Relaxed crystal structures

BiO(NO3) (Aem2), relaxed in vdW-DF-cx:
{"group": "Aem2", "cell": {"a": 10.042, "b": 5.725, "c": 5.8}, "sites": [["Bi", "4c", 0.1216, 0.25, 0], ["N", "4c", 0.3432, 0.25, 0.348], ["O", "4a", 0, 0, 0.2134], ["O", "4c", 0.4444, 0.25, 0.4585], ["O", "8d", 0.2836, 0.0594, 0.2821]]}

BiAsO4 (I41/a), relaxed in vdW-DF-cx:
{"group": "I4_1/a", "origin": 2, "cell": {"a": 5.099, "c": 11.684}, "sites": [["As", "4a", 0, 0.25, 0.125], ["Bi", "4b", 0, 0.25, 0.625], ["O", "16f", 0.142, 0.0039, 0.2031]]}

CsBiO2 (C2/c), relaxed in vdW-DF-cx:
{"group": "C2/c", "cell": {"a": 8.245, "b": 9.016, "c": 6.01, "beta": 122.42}, "sites": [["Cs", "4e", 0, 0.8602, 0.25], ["Bi", "4e", 0, 0.4092, 0.25], ["O", "8f", 0.1782, 0.5564, 0.2067]]}

NaNO (C2/m), relaxed in vdW-DF-cx:
{"group": "C2/m", "cell": {"a": 4.891, "b": 5.106, "c": 6.039, "beta": 107.73}, "sites": [["Na", "4i", 0.6623, 0, 0.2954], ["N", "4i", 0.1307, 0, 0.0621], ["O", "4i", 0.1598, 0, 0.2943]]}

BiSbO4 (C2/c), relaxed in vdW-DF-cx:
{"group": "C2/c", "cell": {"a": 12.017, "b": 4.947, "c": 5.477, "beta": 106.43}, "sites": [["Sb", "4c", 0.25, 0.25, 0], ["Bi", "4e", 0, 0.2532, 0.25], ["O", "8f", 0.1843, 0.0542, 0.6658], ["O", "8f", 0.0952, 0.4058, 0.9633]]}

BiTaO4 (C2/c), relaxed in vdW-DF-cx:
{"group": "C2/c", "cell": {"a": 12.113, "b": 4.953, "c": 5.639, "beta": 100.53}, "sites": [["Ta", "4c", 0.25, 0.25, 0], ["Bi", "4e", 0, 0.2735, 0.25], ["O", "8f", 0.1961, -0.0178, 0.7394], ["O", "8f", 0.0969, 0.4104, 0.9519]]}

Na3O(N3) (R-3m), relaxed in vdW-DF-cx:
{"group": "R-3m", "cell": {"a": 6.323, "c": 8.83}, "sites": [["O", "3a", 0, 0, 0], ["Na", "9d", 0.5, 0, 0.5], ["N", "3b", 0, 0, 0.5], ["N", "6c", 0, 0, 0.3658]]}

BiAsO4 (I41/amd), relaxed in vdW-DF-cx:
{"group": "I4_1/amd", "origin": 2, "cell": {"a": 7.283, "c": 6.464}, "sites": [["Bi", "4a", 0, 0.75, 0.125], ["As", "4b", 0, 0.25, 0.375], ["O", "16h", 0, 0.0717, 0.2039]]}

BiAlO3 (R3c), relaxed in vdW-DF-cx:
{"group": "R3c", "cell": {"a": 5.374, "c": 13.247}, "sites": [["Bi", "6a", 0, 0, 0], ["Al", "6a", 0, 0, 0.2292], ["O", "18b", 0.5519, 0.0102, 0.9691]]}

BiAsO4 (Cmcm), relaxed in vdW-DF-cx:
{"group": "Cmcm", "cell": {"a": 7.183, "b": 6.617, "c": 7.342}, "sites": [["Bi", "4c", 0, 0.6183, 0.25], ["As", "4c", 0, 0.1464, 0.25], ["O", "8g", 0.1878, 0.9926, 0.25], ["O", "8f", 0, 0.3172, 0.0741]]}
